Relaxed structures from a DFT study of these cases:
- AsH3 adsorbed on amorphous HfO2 with 6.7 OH per nm²
- the reaction AsH3 → AsH2* + H* (with the H going to the surface's O) on amorphous HfO2 with 6.7 OH per nm²
- the reaction AsH3 → AsH2* + H* on amorphous HfO2 with 6.7 OH per nm²
- the reaction O-H* + AsH3 → O-AsH2* + H2 on amorphous HfO2 with 6.7 OH per nm²

They can include metastable forms and reference structures, such as a clean host or a free molecule. Learned potentials proposed many of the starting structures, and made any amorphous part.

A slab (AsH17Hf28O63), relaxed in r2SCAN+rVV10 with the first 49 atoms held:
109
Lattice="11.0452 0 0 -0.3012 10.8186 0 0 0 30" pbc="T T F"
H 3.936 6.808 6
O 4.146 7.474 6.655
H 0.503 1.544 7.021
H 2.618 3.776 7.006
O 1.034 0.885 7.479
O 1.971 3.436 7.627
H 6.892 8.544 7.691
O 1.544 9.102 7.87
O 9.528 8.735 8.066
Hf 3.057 7.979 8.209
H 4.377 10.627 8.22
O 2.018 6.307 8.3
O 4.565 9.685 8.312
O 6.901 8.256 8.61
Hf -0.088 9.996 8.558
O 10.165 4.413 8.75
Hf 2.333 1.742 8.914
O 4.261 1.958 8.916
Hf 1.026 4.792 8.981
H 6.879 6.044 8.958
O 9.872 0.572 9.287
O 6.962 5.309 9.578
O 7.57 2.533 9.751
Hf 8.725 8.243 9.782
O 1.72 0.124 9.932
Hf 5.617 9.168 10.042
O 1.548 3.061 10.13
Hf 8.717 4.309 10.109
O 3.958 7.954 10.117
Hf 5.618 2.347 10.356
O 9.403 6.454 10.39
O 10.53 9.066 10.431
O 5.564 0.263 10.567
Hf 8.797 1.012 10.78
O 7.66 9.826 10.836
O 0.983 5.385 10.872
O 5.046 4.194 10.951
O 6.887 7.56 10.973
O 9.74 2.813 11.216
Hf 6.206 5.764 11.69
O 1.466 8.172 11.661
Hf 0.732 10.249 11.7
Hf -0.152 6.857 11.828
Hf 0.517 3.438 11.92
O 7.726 4.499 11.956
O 4.279 2.08 12.061
O 6.846 1.814 12.203
Hf 3.387 7.977 12.179
O 5.192 9.052 12.168
O 9.969 0.16 12.249
O 0.986 1.48 12.34
O 4.174 6.113 12.329
O 2.795 10.171 12.546
Hf 5.167 0.301 12.637
O 10.295 5.038 12.594
Hf 4.026 4.002 12.767
O 9.403 8.091 12.793
Hf 7.38 8.707 12.756
O 2.087 3.877 13.161
O 6.736 6.887 13.472
O 6.687 10.462 13.519
Hf 7.479 3.124 13.605
O 5.774 4.25 13.607
O 0.449 9.9 13.726
O 0.39 6.868 13.918
Hf 10.787 1.059 13.979
O 8.855 1.716 14.225
O -0.076 3.152 14.228
O 3.016 8.108 14.244
O 4.411 0.163 14.521
Hf 10.224 5.15 14.579
Hf 10.154 8.589 14.75
O 8.285 4.681 14.817
O 7.945 8.763 14.849
Hf 2.242 10.08 14.753
H 5.804 4.854 14.928
O 3.202 5.204 15.016
O 1.564 1.226 15.072
O 6.554 1.876 15.096
Hf 7.927 0.145 15.186
Hf 1.86 3.322 15.157
O 3.901 2.864 15.289
Hf 7.417 6.692 15.379
Hf 1.927 6.801 15.376
O 9.643 10.515 15.381
O 9.456 6.83 15.62
O 0.744 5.044 15.82
O 5.889 5.291 15.852
O 0.989 8.615 15.862
Hf 4.919 1.316 16.077
O 6.17 10.647 16.673
O 3.099 10.673 16.704
Hf 4.183 4.665 16.794
H 6.067 9.71 16.926
O 6.617 7.641 16.951
H 10.128 2.922 17.169
O 2.342 3.584 17.247
O 2.957 6.446 17.173
As 8.871 2.127 17.45
H 2.489 10.724 17.444
H 6.031 7.133 17.532
O 5.029 2.784 17.617
H 1.674 4.173 17.616
H 8.013 3.349 17.673
H 3.161 6.906 17.991
O 4.907 5.507 18.494
H 5.214 2.763 18.557
H 9.2 1.935 18.916
H 5.671 5.172 18.965

A slab (AsH17Hf28O63), relaxed in r2SCAN+rVV10 with the first 49 atoms held:
109
Lattice="11.0452 0 0 -0.3012 10.8186 0 0 0 30" pbc="T T F"
H 3.936 6.808 6
O 4.146 7.474 6.655
H 0.503 1.544 7.021
H 2.618 3.776 7.006
O 1.034 0.885 7.479
O 1.971 3.436 7.627
H 6.892 8.544 7.691
O 1.544 9.102 7.87
O 9.528 8.735 8.066
Hf 3.057 7.979 8.209
H 4.377 10.627 8.22
O 2.018 6.307 8.3
O 4.565 9.685 8.312
O 6.901 8.256 8.61
Hf -0.088 9.996 8.558
O 10.165 4.413 8.75
Hf 2.333 1.742 8.914
O 4.261 1.958 8.916
Hf 1.026 4.792 8.981
H 6.879 6.044 8.958
O 9.872 0.572 9.287
O 6.962 5.309 9.578
O 7.57 2.533 9.751
Hf 8.725 8.243 9.782
O 1.72 0.124 9.932
Hf 5.617 9.168 10.042
O 1.548 3.061 10.13
Hf 8.717 4.309 10.109
O 3.958 7.954 10.117
Hf 5.618 2.347 10.356
O 9.403 6.454 10.39
O 10.53 9.066 10.431
O 5.564 0.263 10.567
Hf 8.797 1.012 10.78
O 7.66 9.826 10.836
O 0.983 5.385 10.872
O 5.046 4.194 10.951
O 6.887 7.56 10.973
O 9.74 2.813 11.216
Hf 6.206 5.764 11.69
O 1.466 8.172 11.661
Hf 0.732 10.249 11.7
Hf -0.152 6.857 11.828
Hf 0.517 3.438 11.92
O 7.726 4.499 11.956
O 4.279 2.08 12.061
O 6.846 1.814 12.203
Hf 3.387 7.977 12.179
O 5.192 9.052 12.168
O 9.962 0.164 12.259
O 0.984 1.48 12.34
O 4.174 6.113 12.33
O 2.796 10.18 12.549
Hf 5.152 0.299 12.634
O 10.298 5.039 12.597
Hf 7.384 8.696 12.745
Hf 4.028 3.999 12.777
O 9.408 8.093 12.793
O 2.085 3.887 13.159
O 6.736 6.887 13.468
O 6.691 10.459 13.488
Hf 7.487 3.129 13.6
O 5.783 4.251 13.603
O 0.452 9.906 13.729
O 0.393 6.872 13.919
Hf 10.791 1.062 13.988
O -0.072 3.154 14.229
O 3.019 8.115 14.241
O 8.861 1.722 14.252
O 4.44 0.147 14.531
Hf 10.234 5.153 14.583
O 8.289 4.694 14.809
Hf 10.161 8.598 14.754
O 7.943 8.764 14.838
Hf 2.253 10.089 14.761
H 5.81 4.867 14.913
O 3.212 5.214 15.014
Hf 7.912 0.13 15.14
O 1.568 1.227 15.072
O 6.57 1.875 15.093
O 3.896 2.855 15.236
Hf 1.865 3.327 15.155
Hf 7.428 6.698 15.38
Hf 1.934 6.806 15.374
O 9.628 10.523 15.395
O 9.469 6.838 15.623
O 0.758 5.045 15.822
O 5.895 5.309 15.834
O 0.996 8.626 15.859
Hf 4.924 1.353 16.075
O 3.116 10.706 16.708
O 6.25 10.731 16.717
H 9.31 2.627 16.78
Hf 4.201 4.7 16.797
O 6.672 7.621 16.979
H 6.147 9.814 17.031
O 2.401 3.56 17.232
O 2.961 6.476 17.165
H 2.517 10.765 17.457
O 5.116 2.857 17.573
H 9.319 4.655 17.623
H 6.098 7.113 17.574
H 1.729 4.095 17.671
As 8.607 3.35 17.911
H 5.966 2.97 18.019
H 3.163 6.933 17.985
O 4.921 5.58 18.473
H 9.646 2.928 18.933
H 5.534 5.146 19.069

A slab (AsH17Hf28O63), relaxed in r2SCAN+rVV10 with the first 49 atoms held:
109
Lattice="11.0452 0 0 -0.3012 10.8186 0 0 0 30" pbc="T T F"
H 3.936 6.808 6
O 4.146 7.474 6.655
H 0.503 1.544 7.021
H 2.618 3.776 7.006
O 1.034 0.885 7.479
O 1.971 3.436 7.627
H 6.892 8.544 7.691
O 1.544 9.102 7.87
O 9.528 8.735 8.066
Hf 3.057 7.979 8.209
H 4.377 10.627 8.22
O 2.018 6.307 8.3
O 4.565 9.685 8.312
O 6.901 8.256 8.61
Hf -0.088 9.996 8.558
O 10.165 4.413 8.75
Hf 2.333 1.742 8.914
O 4.261 1.958 8.916
Hf 1.026 4.792 8.981
H 6.879 6.044 8.958
O 9.872 0.572 9.287
O 6.962 5.309 9.578
O 7.57 2.533 9.751
Hf 8.725 8.243 9.782
O 1.72 0.124 9.932
Hf 5.617 9.168 10.042
O 1.548 3.061 10.13
Hf 8.717 4.309 10.109
O 3.958 7.954 10.117
Hf 5.618 2.347 10.356
O 9.403 6.454 10.39
O 10.53 9.066 10.431
O 5.564 0.263 10.567
Hf 8.797 1.012 10.78
O 7.66 9.826 10.836
O 0.983 5.385 10.872
O 5.046 4.194 10.951
O 6.887 7.56 10.973
O 9.74 2.813 11.216
Hf 6.206 5.764 11.69
O 1.466 8.172 11.661
Hf 0.732 10.249 11.7
Hf -0.152 6.857 11.828
Hf 0.517 3.438 11.92
O 7.726 4.499 11.956
O 4.279 2.08 12.061
O 6.846 1.814 12.203
Hf 3.387 7.977 12.179
O 5.192 9.052 12.168
O 9.962 0.164 12.259
O 0.984 1.48 12.34
O 4.174 6.113 12.33
O 2.796 10.181 12.55
Hf 5.153 0.299 12.634
O 10.298 5.039 12.598
Hf 7.384 8.696 12.745
Hf 4.029 3.998 12.779
O 9.409 8.093 12.794
O 2.086 3.889 13.158
O 6.736 6.887 13.468
O 6.692 10.459 13.488
Hf 7.488 3.13 13.6
O 5.785 4.253 13.603
O 0.452 9.906 13.729
O 0.393 6.872 13.919
Hf 10.791 1.062 13.988
O -0.071 3.154 14.228
O 3.02 8.115 14.241
O 8.861 1.724 14.255
O 4.441 0.146 14.531
Hf 10.234 5.153 14.584
O 8.289 4.695 14.808
Hf 10.162 8.598 14.755
O 7.943 8.764 14.839
Hf 2.252 10.091 14.76
H 5.81 4.872 14.911
O 3.212 5.215 15.013
Hf 7.912 0.131 15.14
O 1.568 1.226 15.071
O 6.57 1.876 15.091
O 3.896 2.856 15.227
Hf 1.865 3.328 15.153
Hf 7.43 6.701 15.38
Hf 1.934 6.807 15.373
O 9.628 10.523 15.394
O 9.471 6.838 15.623
O 0.759 5.045 15.822
O 5.894 5.313 15.833
O 0.997 8.627 15.859
Hf 4.923 1.355 16.071
O 3.116 10.71 16.708
O 6.25 10.733 16.716
H 9.327 2.673 16.808
Hf 4.202 4.703 16.796
O 6.679 7.618 16.984
H 6.148 9.817 17.033
O 2.404 3.56 17.23
O 2.961 6.476 17.165
H 2.517 10.769 17.457
O 5.119 2.86 17.568
H 9.286 4.715 17.621
H 6.107 7.109 17.579
H 1.731 4.093 17.67
As 8.607 3.397 17.927
H 5.97 2.975 18.011
H 3.164 6.933 17.985
O 4.921 5.579 18.474
H 9.653 3.015 18.957
H 5.527 5.139 19.072

A slab (AsH17Hf28O63), relaxed in r2SCAN+rVV10 with the first 49 atoms held:
109
Lattice="11.0452 0 0 -0.3012 10.8186 0 0 0 30" pbc="T T F"
H 3.936 6.808 6
O 4.146 7.474 6.655
H 0.503 1.544 7.021
H 2.618 3.776 7.006
O 1.034 0.885 7.479
O 1.971 3.436 7.627
H 6.892 8.544 7.691
O 1.544 9.102 7.87
O 9.528 8.735 8.066
Hf 3.057 7.979 8.209
H 4.377 10.627 8.22
O 2.018 6.307 8.3
O 4.565 9.685 8.312
O 6.901 8.256 8.61
Hf -0.088 9.996 8.558
O 10.165 4.413 8.75
Hf 2.333 1.742 8.914
O 4.261 1.958 8.916
Hf 1.026 4.792 8.981
H 6.879 6.044 8.958
O 9.872 0.572 9.287
O 6.962 5.309 9.578
O 7.57 2.533 9.751
Hf 8.725 8.243 9.782
O 1.72 0.124 9.932
Hf 5.617 9.168 10.042
O 1.548 3.061 10.13
Hf 8.717 4.309 10.109
O 3.958 7.954 10.117
Hf 5.618 2.347 10.356
O 9.403 6.454 10.39
O 10.53 9.066 10.431
O 5.564 0.263 10.567
Hf 8.797 1.012 10.78
O 7.66 9.826 10.836
O 0.983 5.385 10.872
O 5.046 4.194 10.951
O 6.887 7.56 10.973
O 9.74 2.813 11.216
Hf 6.206 5.764 11.69
O 1.466 8.172 11.661
Hf 0.732 10.249 11.7
Hf -0.152 6.857 11.828
Hf 0.517 3.438 11.92
O 7.726 4.499 11.956
O 4.279 2.08 12.061
O 6.846 1.814 12.203
Hf 3.387 7.977 12.179
O 5.192 9.052 12.168
O 9.962 0.162 12.258
O 0.982 1.479 12.339
O 4.173 6.113 12.328
O 2.797 10.177 12.55
Hf 5.156 0.301 12.636
O 10.297 5.038 12.596
Hf 7.384 8.698 12.746
Hf 4.025 4.005 12.766
O 9.407 8.09 12.792
O 2.088 3.872 13.162
O 6.734 6.886 13.467
O 6.69 10.458 13.493
Hf 7.482 3.127 13.603
O 5.774 4.243 13.606
O 0.451 9.903 13.729
O 0.391 6.87 13.92
Hf 10.791 1.062 13.989
O 8.858 1.721 14.245
O -0.071 3.154 14.231
O 3.019 8.108 14.241
O 4.431 0.147 14.532
Hf 10.226 5.15 14.582
O 8.281 4.694 14.807
Hf 10.158 8.592 14.754
O 7.945 8.765 14.837
Hf 2.248 10.081 14.76
H 5.8 4.866 14.919
O 3.206 5.199 15.015
Hf 7.918 0.132 15.146
O 1.573 1.225 15.07
O 6.558 1.865 15.083
Hf 1.863 3.325 15.164
O 3.902 2.856 15.301
Hf 7.419 6.697 15.378
Hf 1.933 6.8 15.376
O 9.632 10.52 15.392
O 9.46 6.834 15.623
O 0.751 5.05 15.819
O 5.884 5.308 15.839
O 0.996 8.619 15.86
Hf 4.927 1.322 16.085
O 3.115 10.678 16.709
O 6.244 10.704 16.712
H 8.156 2.511 16.828
Hf 4.195 4.672 16.802
O 6.637 7.645 16.955
H 6.147 9.776 16.999
O 2.355 3.588 17.248
O 2.965 6.454 17.171
H 10.048 3.503 17.281
H 6.054 7.139 17.541
H 2.512 10.734 17.456
O 5.059 2.804 17.605
H 1.687 4.163 17.639
H 3.172 6.92 17.984
As 8.882 2.952 18.083
H 9.563 1.604 18.245
H 5.513 2.826 18.45
O 4.936 5.532 18.479
H 5.683 5.2 18.979

A slab (AsH17Hf28O63), relaxed in r2SCAN+rVV10 with the first 49 atoms held:
109
Lattice="11.0452 0 0 -0.3012 10.8186 0 0 0 30" pbc="T T F"
H 3.936 6.808 6
O 4.146 7.474 6.655
H 0.503 1.544 7.021
H 2.618 3.776 7.006
O 1.034 0.885 7.479
O 1.971 3.436 7.627
H 6.892 8.544 7.691
O 1.544 9.102 7.87
O 9.528 8.735 8.066
Hf 3.057 7.979 8.209
H 4.377 10.627 8.22
O 2.018 6.307 8.3
O 4.565 9.685 8.312
O 6.901 8.256 8.61
Hf -0.088 9.996 8.558
O 10.165 4.413 8.75
Hf 2.333 1.742 8.914
O 4.261 1.958 8.916
Hf 1.026 4.792 8.981
H 6.879 6.044 8.958
O 9.872 0.572 9.287
O 6.962 5.309 9.578
O 7.57 2.533 9.751
Hf 8.725 8.243 9.782
O 1.72 0.124 9.932
Hf 5.617 9.168 10.042
O 1.548 3.061 10.13
Hf 8.717 4.309 10.109
O 3.958 7.954 10.117
Hf 5.618 2.347 10.356
O 9.403 6.454 10.39
O 10.53 9.066 10.431
O 5.564 0.263 10.567
Hf 8.797 1.012 10.78
O 7.66 9.826 10.836
O 0.983 5.385 10.872
O 5.046 4.194 10.951
O 6.887 7.56 10.973
O 9.74 2.813 11.216
Hf 6.206 5.764 11.69
O 1.466 8.172 11.661
Hf 0.732 10.249 11.7
Hf -0.152 6.857 11.828
Hf 0.517 3.438 11.92
O 7.726 4.499 11.956
O 4.279 2.08 12.061
O 6.846 1.814 12.203
Hf 3.387 7.977 12.179
O 5.192 9.052 12.168
O 9.969 0.16 12.249
O 0.986 1.48 12.34
O 4.174 6.113 12.33
O 2.795 10.171 12.547
Hf 5.167 0.301 12.638
O 10.296 5.037 12.594
Hf 4.026 4.003 12.768
O 9.403 8.091 12.794
Hf 7.379 8.707 12.756
O 2.087 3.877 13.161
O 6.735 6.888 13.472
O 6.688 10.462 13.519
Hf 7.479 3.124 13.604
O 5.775 4.25 13.607
O 0.449 9.899 13.725
O 0.39 6.868 13.919
Hf 10.787 1.059 13.979
O 8.856 1.717 14.227
O -0.076 3.152 14.228
O 3.017 8.107 14.244
O 4.411 0.161 14.521
Hf 10.225 5.15 14.579
Hf 10.154 8.588 14.75
O 8.286 4.682 14.815
O 7.945 8.762 14.849
Hf 2.242 10.078 14.753
H 5.807 4.853 14.929
O 3.204 5.204 15.015
O 1.564 1.226 15.073
O 6.553 1.875 15.095
Hf 7.926 0.146 15.187
Hf 1.86 3.32 15.157
O 3.901 2.863 15.287
Hf 7.417 6.693 15.378
Hf 1.928 6.8 15.376
O 9.642 10.514 15.381
O 9.456 6.83 15.621
O 0.745 5.043 15.82
O 5.891 5.289 15.852
O 0.989 8.614 15.861
Hf 4.919 1.314 16.077
O 6.167 10.645 16.671
O 3.097 10.673 16.703
Hf 4.184 4.664 16.793
O 6.613 7.644 16.947
H 6.063 9.707 16.923
H 10.176 2.847 17.202
O 2.345 3.581 17.247
O 2.957 6.445 17.173
As 8.872 2.119 17.447
H 2.486 10.725 17.442
H 6.026 7.136 17.528
O 5.032 2.783 17.616
H 8.062 3.383 17.604
H 1.678 4.169 17.62
H 3.162 6.904 17.991
O 4.907 5.504 18.493
H 5.205 2.763 18.558
H 9.132 1.946 18.929
H 5.678 5.169 18.955

A slab (AsH17Hf28O63), relaxed in r2SCAN+rVV10 with the first 49 atoms held:
109
Lattice="11.0452 0 0 -0.3012 10.8186 0 0 0 30" pbc="T T F"
H 3.936 6.808 6
O 4.146 7.474 6.655
H 0.503 1.544 7.021
H 2.618 3.776 7.006
O 1.034 0.885 7.479
O 1.971 3.436 7.627
H 6.892 8.544 7.691
O 1.544 9.102 7.87
O 9.528 8.735 8.066
Hf 3.057 7.979 8.209
H 4.377 10.627 8.22
O 2.018 6.307 8.3
O 4.565 9.685 8.312
O 6.901 8.256 8.61
Hf -0.088 9.996 8.558
O 10.165 4.413 8.75
Hf 2.333 1.742 8.914
O 4.261 1.958 8.916
Hf 1.026 4.792 8.981
H 6.879 6.044 8.958
O 9.872 0.572 9.287
O 6.962 5.309 9.578
O 7.57 2.533 9.751
Hf 8.725 8.243 9.782
O 1.72 0.124 9.932
Hf 5.617 9.168 10.042
O 1.548 3.061 10.13
Hf 8.717 4.309 10.109
O 3.958 7.954 10.117
Hf 5.618 2.347 10.356
O 9.403 6.454 10.39
O 10.53 9.066 10.431
O 5.564 0.263 10.567
Hf 8.797 1.012 10.78
O 7.66 9.826 10.836
O 0.983 5.385 10.872
O 5.046 4.194 10.951
O 6.887 7.56 10.973
O 9.74 2.813 11.216
Hf 6.206 5.764 11.69
O 1.466 8.172 11.661
Hf 0.732 10.249 11.7
Hf -0.152 6.857 11.828
Hf 0.517 3.438 11.92
O 7.726 4.499 11.956
O 4.279 2.08 12.061
O 6.846 1.814 12.203
Hf 3.387 7.977 12.179
O 5.192 9.052 12.168
O 9.958 0.163 12.261
O 0.981 1.476 12.337
O 4.174 6.113 12.328
O 2.797 10.177 12.549
Hf 5.153 0.299 12.634
O 10.298 5.039 12.597
Hf 7.384 8.698 12.745
Hf 4.026 4.006 12.765
O 9.406 8.091 12.792
O 2.091 3.868 13.162
O 6.732 6.886 13.467
O 6.689 10.459 13.492
Hf 7.481 3.125 13.604
O 5.771 4.238 13.611
O 0.45 9.903 13.729
O 0.39 6.871 13.919
Hf 10.791 1.064 13.989
O -0.067 3.155 14.218
O 3.022 8.111 14.24
O 8.86 1.725 14.253
O 4.429 0.159 14.53
Hf 10.228 5.146 14.584
O 8.279 4.699 14.795
Hf 10.16 8.591 14.753
O 7.944 8.762 14.836
Hf 2.248 10.085 14.759
H 5.804 4.859 14.93
O 3.212 5.196 15.014
Hf 7.916 0.13 15.144
O 1.573 1.224 15.07
O 6.57 1.867 15.104
Hf 1.863 3.326 15.166
O 3.9 2.854 15.319
Hf 7.42 6.695 15.375
Hf 1.937 6.8 15.372
O 9.631 10.52 15.394
O 9.46 6.833 15.622
O 0.758 5.055 15.814
O 5.889 5.301 15.848
O 0.996 8.618 15.859
Hf 4.933 1.321 16.092
O 3.117 10.674 16.709
O 6.234 10.678 16.7
Hf 4.192 4.668 16.806
O 6.637 7.644 16.955
H 6.142 9.747 16.98
O 2.967 6.459 17.164
O 2.354 3.59 17.251
H 8.322 1.729 17.527
As 9.229 2.952 17.541
H 6.054 7.138 17.541
H 2.518 10.72 17.459
O 5.067 2.805 17.615
H 1.683 4.161 17.641
H 8.044 3.869 17.788
H 3.172 6.921 17.98
H 5.591 2.828 18.416
O 4.914 5.537 18.489
H 9.495 2.777 19.028
H 5.617 5.19 19.041

A slab (AsH17Hf28O63), relaxed in r2SCAN+rVV10 with the first 49 atoms held:
109
Lattice="11.0452 0 0 -0.3012 10.8186 0 0 0 30" pbc="T T F"
H 3.936 6.808 6
O 4.146 7.474 6.655
H 0.503 1.544 7.021
H 2.618 3.776 7.005
O 1.034 0.885 7.479
O 1.971 3.436 7.627
H 6.892 8.544 7.691
O 1.544 9.102 7.87
O 9.528 8.735 8.066
Hf 3.057 7.979 8.209
H 4.377 10.627 8.22
O 2.018 6.307 8.3
O 4.565 9.685 8.312
O 6.901 8.256 8.61
Hf -0.088 9.996 8.558
O 10.165 4.413 8.75
Hf 2.333 1.742 8.914
O 4.261 1.958 8.916
Hf 1.026 4.792 8.981
H 6.879 6.044 8.958
O 9.872 0.572 9.287
O 6.962 5.309 9.578
O 7.57 2.533 9.751
Hf 8.725 8.243 9.782
O 1.72 0.124 9.932
Hf 5.617 9.168 10.042
O 1.548 3.061 10.13
Hf 8.717 4.309 10.109
O 3.958 7.954 10.117
Hf 5.618 2.347 10.356
O 9.403 6.454 10.39
O 10.53 9.066 10.431
O 5.564 0.263 10.567
Hf 8.797 1.012 10.78
O 7.66 9.826 10.836
O 0.983 5.385 10.872
O 5.046 4.194 10.951
O 6.887 7.56 10.973
O 9.74 2.813 11.216
Hf 6.206 5.764 11.69
O 1.466 8.172 11.661
Hf 0.732 10.249 11.7
Hf -0.152 6.857 11.828
Hf 0.517 3.438 11.92
O 7.726 4.499 11.956
O 4.279 2.08 12.061
O 6.846 1.814 12.203
Hf 3.387 7.977 12.179
O 5.192 9.052 12.168
O 9.987 0.155 12.228
O 0.993 1.483 12.344
O 4.171 6.115 12.328
O 2.791 10.158 12.549
Hf 5.212 0.303 12.647
O 10.297 5.042 12.595
Hf 4.022 3.989 12.765
O 9.4 8.096 12.823
Hf 7.366 8.723 12.786
O 2.079 3.888 13.169
O 6.753 6.887 13.469
Hf 7.481 3.117 13.605
O 5.779 4.282 13.588
O 6.676 10.45 13.585
O 0.452 9.891 13.723
O 0.413 6.854 13.914
Hf 10.768 1.051 13.966
O 8.841 1.699 14.182
O 10.956 3.147 14.204
O 3.027 8.119 14.26
O 4.364 0.239 14.488
Hf 10.252 5.13 14.58
Hf 2.245 10.095 14.728
O 8.29 4.716 14.784
H 5.783 4.947 14.803
Hf 10.157 8.585 14.754
O 7.924 8.708 14.939
O 3.218 5.253 14.977
O 1.547 1.229 15.07
O 6.524 1.908 15.071
Hf 1.83 3.292 15.143
O 3.886 2.925 15.206
Hf 7.962 0.215 15.309
O 9.646 10.491 15.335
Hf 7.495 6.646 15.353
Hf 1.913 6.824 15.371
O 9.515 6.808 15.634
O 0.778 5.026 15.818
O 5.861 5.384 15.756
O 0.988 8.608 15.869
Hf 4.897 1.363 16.052
Hf 4.188 4.684 16.648
O 6 10.624 16.608
O 3.086 10.701 16.685
H 5.67 9.733 16.764
H 9.904 2.396 16.998
O 2.441 3.54 17.215
O 3.023 6.432 17.172
O 6.865 7.22 17.252
H 2.459 10.765 17.411
O 5.17 2.927 17.518
As 8.88 1.514 17.713
H 6.114 2.982 17.737
H 1.749 4.01 17.695
H 7.902 2.695 17.797
H 7.359 7.874 17.753
H 5.95 6.341 17.993
H 3.136 6.914 17.994
O 5.259 5.651 18.38
H 5.75 5.057 18.956

A slab (AsH15Hf28O63), relaxed in r2SCAN+rVV10 with the first 49 atoms held:
107
Lattice="11.0452 0 0 -0.3012 10.8186 0 0 0 30" pbc="T T F"
H 3.936 6.808 6
O 4.146 7.474 6.655
H 0.503 1.544 7.021
H 2.618 3.776 7.006
O 1.034 0.885 7.479
O 1.971 3.436 7.627
H 6.892 8.544 7.691
O 1.544 9.102 7.87
O 9.528 8.735 8.066
Hf 3.057 7.979 8.209
H 4.377 10.627 8.22
O 2.018 6.307 8.3
O 4.565 9.685 8.312
O 6.901 8.256 8.61
Hf -0.088 9.996 8.558
O 10.165 4.413 8.75
Hf 2.333 1.742 8.914
O 4.261 1.958 8.916
Hf 1.026 4.792 8.981
H 6.879 6.044 8.958
O 9.872 0.572 9.287
O 6.962 5.309 9.578
O 7.57 2.533 9.751
Hf 8.725 8.243 9.782
O 1.72 0.124 9.932
Hf 5.617 9.168 10.042
O 1.548 3.061 10.13
Hf 8.717 4.309 10.109
O 3.958 7.954 10.117
Hf 5.618 2.347 10.356
O 9.403 6.454 10.39
O 10.53 9.066 10.431
O 5.564 0.263 10.567
Hf 8.797 1.012 10.78
O 7.66 9.826 10.836
O 0.983 5.385 10.872
O 5.046 4.194 10.951
O 6.887 7.56 10.973
O 9.74 2.813 11.216
Hf 6.206 5.764 11.69
O 1.466 8.172 11.661
Hf 0.732 10.249 11.7
Hf -0.152 6.857 11.828
Hf 0.517 3.438 11.92
O 7.726 4.499 11.956
O 4.279 2.08 12.061
O 6.846 1.814 12.203
Hf 3.387 7.977 12.179
O 5.192 9.052 12.168
O 9.969 0.176 12.255
O 0.997 1.488 12.346
O 4.177 6.121 12.339
Hf 5.159 0.298 12.633
O 10.284 5.042 12.587
O 2.791 10.189 12.553
Hf 4.034 3.974 12.802
O 9.407 8.106 12.813
Hf 7.383 8.682 12.755
O 2.074 3.966 13.15
O 6.764 6.876 13.463
O 6.71 10.458 13.484
Hf 7.48 3.145 13.588
O 5.799 4.299 13.596
O 0.447 9.912 13.73
O 0.404 6.864 13.909
Hf 10.785 1.069 13.984
O -0.065 3.157 14.201
O 3.008 8.122 14.249
O 8.855 1.742 14.273
O 4.469 0.077 14.536
Hf 10.247 5.148 14.571
O 8.293 4.712 14.824
Hf 10.159 8.613 14.765
Hf 2.25 10.087 14.758
H 5.717 5.004 14.877
O 7.901 8.741 14.89
O 6.54 1.886 15.03
O 3.877 2.832 14.986
Hf 7.89 0.154 15.141
O 1.552 1.234 15.08
Hf 1.871 3.334 15.122
O 3.216 5.256 15.066
Hf 7.484 6.649 15.385
Hf 1.913 6.81 15.371
O 9.604 10.529 15.372
O 9.513 6.832 15.602
O 0.754 5.028 15.819
O 5.821 5.444 15.795
O 0.983 8.643 15.859
Hf 4.87 1.423 15.989
O 6.515 0.037 16.736
O 3.101 10.77 16.701
Hf 4.193 4.826 16.87
O 2.446 3.555 17.193
O 2.85 6.508 17.233
H 6.003 10.016 17.159
O 7.106 7.294 17.267
H 2.769 0.101 17.41
O 5.051 2.917 17.476
H 8.817 9.135 17.534
H 1.732 4.057 17.604
H 2.997 7.031 18.023
H 5.683 3.035 18.189
H 5.77 6.251 18.301
O 5.079 5.585 18.448
H 9.312 7.257 18.485
As 8.078 8.165 18.477
